Relaxed structures from a DFT study of the aqueous equilibrium [Zr(OH)4(H2O)2] + CH3O3S⁻ + H⁺ ⇌ [Zr(CH3O3S)(OH)3(H2O)2] + H2O; ligand, in any protonation state: methanesulfonate

They can include metastable forms and fragments. Learned potentials proposed many of the starting structures.

A dissolved species (1 C, 10 H, 8 O, 1 S and 1 Zr atoms, singlet), relaxed in B3LYP-D4 in a continuum of water:
21
pbc="F F F"
Zr 1.098 -0.084 1.257
O -0.501 -0.672 -0.157
S -1.164 -0.131 -1.393
C -2.372 -1.336 -1.83
O -1.845 1.126 -1.088
O -0.189 -0.031 -2.479
H -1.857 -2.286 -2.024
H -3.078 -1.434 -0.995
H -2.885 -0.98 -2.733
O -0.116 -0.333 2.814
O 0.03 1.977 0.822
O 2.543 0.999 2.064
O 1.978 -1.872 1.175
O 2.015 0.46 -0.814
H -1.021 -0.671 2.856
H 1.567 -2.747 1.226
H -0.773 1.947 0.258
H 2.441 1.328 -0.899
H 2.879 1.897 1.945
H 1.451 0.344 -1.61
H -0.201 2.499 1.607

A dissolved species (1 C, 12 H, 9 O, 1 S and 1 Zr atoms, singlet), relaxed in B3LYP-D4 in a continuum of water:
24
pbc="F F F"
Zr -0.049 1.245 -0.412
O -0.439 -0.966 0.092
S -0.278 -1.821 1.307
C -0.686 -3.453 0.775
O 1.126 -1.825 1.743
O -1.211 -1.429 2.359
H -1.724 -3.45 0.418
H -0.574 -4.125 1.636
H 0.003 -3.736 -0.032
O 1.079 -0.109 -1.986
O 1.882 0.604 0.747
O -1.581 0.932 -1.691
O 1.301 2.507 -1.255
O -1.101 3.352 -0.383
O -0.775 1.508 1.456
H -1.007 0.764 2.033
H -1.717 0.072 -2.112
H 1.051 -1.054 -1.759
H 2.686 0.61 0.205
H -1.981 3.346 0.03
H 1.355 3.431 -0.973
H 1.839 -0.285 1.172
H -1.216 3.777 -1.249
H 2.017 0.105 -2.12

A dissolved species (1 C, 8 H, 7 O, 1 S and 1 Zr atoms, singlet), relaxed in B3LYP-D4 in a continuum of water:
18
pbc="F F F"
Zr -0.415 -1.252 0.94
O -0.067 -0.331 -1.009
S 0.008 0.955 -1.791
C 1.642 1.561 -1.513
O -0.162 0.702 -3.207
O -0.935 1.923 -1.22
H 1.744 2.511 -2.056
H 2.355 0.818 -1.894
H 1.776 1.714 -0.434
O -1.697 0.589 0.978
O 1.54 -1.26 1.26
O -1.107 -1.503 2.762
O -0.999 -2.972 0.141
H 1.951 -1.384 2.128
H -1.933 1.032 1.809
H -1.51 -1.029 3.5
H -0.627 -3.35 -0.67
H -1.564 1.274 0.276

A dissolved species (1 C, 10 H, 8 O, 1 S and 1 Zr atoms, singlet), relaxed in B3LYP-D4 in a continuum of water:
21
pbc="F F F"
Zr -0.78 -1.006 -1.025
O 0.427 0.825 -0.728
S 1.654 1.413 -0.094
C 1.038 2.516 1.141
O 2.422 2.18 -1.058
O 2.416 0.362 0.592
H 0.424 3.281 0.649
H 0.441 1.934 1.855
H 1.9 2.976 1.644
O 0.499 -1.724 -2.364
O -1.808 -2.641 -0.525
O -1.886 -0.044 0.8
O -2.071 -0.106 -2.236
O 0.671 -1.698 0.653
H 1.077 -2.498 -2.357
H -1.547 -3.36 0.067
H -1.537 0.75 1.237
H -2.194 -0.63 1.509
H -2.856 0.438 -2.087
H 1.417 -1.067 0.804
H 0.295 -1.899 1.524

A dissolved species with 12 outer waters (1 C, 34 H, 20 O, 1 S and 1 Zr atoms, singlet), relaxed in B3LYP-D4 in a continuum of water:
57
pbc="F F F"
Zr 0.682 -1.389 0.028
O -1.006 -2.047 -1.274
S -1.759 -1.545 -2.466
C -2.854 -2.851 -2.906
O -2.552 -0.365 -2.118
O -0.845 -1.304 -3.587
H -2.252 -3.736 -3.15
H -3.514 -3.047 -2.051
H -3.432 -2.519 -3.778
O -0.458 -1.559 1.65
O -0.39 0.618 -0.456
O 2.197 -0.187 0.644
O 1.617 -3.131 0.124
O 1.54 -1.041 -2.069
H -1.422 -1.416 1.83
H 2.47 -3.354 -0.315
H -1.287 0.598 -0.834
H 1.876 -0.103 -2.214
H 2.201 0.778 0.454
H 0.925 -1.212 -2.809
H -0.386 1.298 0.277
O -3.052 -1.026 2.282
H -2.903 -0.297 2.929
H -3.471 -0.588 1.505
O 2.11 2.555 0.075
H 2.794 3.139 0.433
H 1.3 2.716 0.61
O 2.231 1.465 -2.508
H 1.404 1.639 -3.014
H 2.131 1.929 -1.649
O -4.205 0.199 0.075
H -4.141 1.161 0.173
H -3.641 -0.012 -0.698
O -0.201 2.361 1.538
H -0.025 1.727 2.281
H -1.073 2.768 1.738
O 4.612 -0.875 -0.415
H 3.733 -0.618 -0.031
H 4.703 -0.325 -1.208
O -0.098 1.483 -4.025
H -0.385 0.555 -3.91
H -0.832 2.009 -3.674
O 0.233 0.434 3.429
H 1.206 0.364 3.561
H 0.022 -0.323 2.826
O 4.121 -3.501 -1.034
H 4.052 -3.591 -1.997
H 4.361 -2.552 -0.882
O -2.437 1.071 4.037
H -2.59 1.849 3.459
H -1.47 0.924 3.995
O 2.964 -0.055 3.258
H 2.763 -0.139 2.29
H 3.577 0.693 3.321
O -2.764 3.214 2.204
H -3.436 3.049 1.522
H -2.946 4.112 2.525

A dissolved species with 12 outer waters (1 C, 34 H, 20 O, 1 S and 1 Zr atoms, singlet), relaxed in B3LYP-D4 in a continuum of water:
57
pbc="F F F"
Zr 0.073 -0.339 -0.248
O -1.094 -0.588 -2.141
S -2.42 -0.315 -2.776
C -3.436 -1.697 -2.357
O -3.025 0.888 -2.199
O -2.291 -0.276 -4.229
H -2.963 -2.604 -2.756
H -3.509 -1.746 -1.263
H -4.424 -1.541 -2.809
O -1.334 -1.28 0.799
O -1.119 1.57 -0.35
O 1.111 0.328 1.372
O 1.172 -1.971 -0.726
O 1.449 0.827 -1.598
H -1.225 -1.99 1.472
H 1.921 -1.971 -1.338
H -1.922 1.548 -0.914
H 2.385 1.085 -1.344
H 0.866 -0.055 2.248
H 1.058 1.597 -2.102
H -1.316 2.103 0.483
O 0.317 2.869 -2.878
H -0.099 2.537 -3.713
H -0.425 3.037 -2.276
O -0.747 1.869 -5.195
H -1.343 2.493 -5.638
H -1.32 1.118 -4.928
O 3.878 1.593 -0.877
H 3.985 1.044 -0.063
H 3.64 2.492 -0.544
O 1.3 2.928 1.987
H 1.718 2.981 2.86
H 1.284 1.956 1.76
O -0.846 -3.095 2.83
H -1.608 -3.419 3.333
H -0.432 -3.898 2.413
O 0.293 -5.149 1.5
H -0.117 -6.014 1.649
H 0.052 -4.898 0.571
O -0.278 -4.231 -1.005
H 0.241 -3.385 -0.943
H -1.203 -3.948 -1.068
O 3.807 -0.033 1.346
H 2.821 0.076 1.396
H 4.146 0.371 2.159
O 2.923 4.011 0.045
H 3.554 4.611 0.469
H 2.346 3.682 0.778
O -2.092 0.396 2.965
H -1.314 0.121 3.491
H -1.97 -0.118 2.135
O -1.488 2.853 1.904
H -0.529 2.998 2.073
H -1.715 2.029 2.405
O 0.329 -0.811 3.774
H 0.009 -1.714 3.535
H 0.928 -0.924 4.527
